Relaxed surfaces of CdHg2S3 (C2)

Miller indices refer to the conventional cell with roughly a = 7.0 Å, b = 4.6 Å, c = 9.7 Å, beta = 96.1°. A slab's termination, or an adsorbate's site, needn't be the most stable one. Unless it was free, the lattice is the bulk crystal's, which may come from another functional.

A (110) slab (4 Cd, 8 Hg and 12 S atoms), relaxed in r2SCAN with the first 9 atoms held:
24
Lattice="4.1113 0 0 -0.8196 9.6765 0 0 0 28.9375" pbc="T T F"
Hg 2.179 2.794 12.6
S 0.796 7.78 12.777
Hg 3.535 6.043 13.616
S 2.062 4.351 14.384
S 0.113 0.999 14.553
Cd 1.299 9.16 14.952
Hg -0.113 2.6 16.282
S 2.615 7.586 16.459
Hg 1.243 5.849 17.298
S 0.605 1.512 7.189
Cd 2.567 0.347 8.19
Hg 0.415 3.109 8.898
S 3.019 8.078 9.073
Hg 1.561 6.426 9.922
S 0.097 4.685 10.588
S 2.333 1.168 10.872
Cd -0.636 9.321 11.433
S -0.252 4.16 18.009
S 2.001 0.803 18.277
Cd 3.081 8.878 18.781
Hg 1.907 2.44 19.981
S 0.474 7.317 19.959
Hg 3.277 5.583 20.866
S 1.806 3.957 21.752

A (112) slab (5 Cd, 10 Hg and 15 S atoms), relaxed in r2SCAN with the first 6 atoms held:
30
Lattice="4.1113 0 0 -0.347 12.4708 0 0 0 26.8211" pbc="T T F"
S 0.243 0.388 12.904
Hg 1.715 2.207 13.282
Cd 1.772 6.264 13.344
Hg 1.832 10.325 13.401
S 3.088 4.104 13.631
S 3.877 7.722 13.918
S 0.671 5.057 6.609
Hg 2.022 6.846 7.366
S 3.481 8.618 7.919
Hg 1.645 3.642 8.186
S 0.29 12.243 8.226
Cd 2.271 10.761 8.379
S 2.578 2.505 10.019
Cd -0.077 8.365 10.514
Hg 0.46 0.2 10.556
Hg 3.818 4.398 10.821
S 1.238 6.231 10.78
S 2.044 9.849 11.058
S 1.586 10.614 15.714
Hg 3.278 0.045 16.098
Cd 3.787 4.151 16.211
Hg 3.738 8.035 16.303
S 0.647 1.825 16.507
S 1.757 5.478 16.876
S 3.637 8.471 18.616
Hg 1.155 10.185 18.883
Cd 0.364 1.248 19.144
Hg 2.082 4.304 19.077
S 2.024 12.282 19.581
S -0.019 3.485 20.223
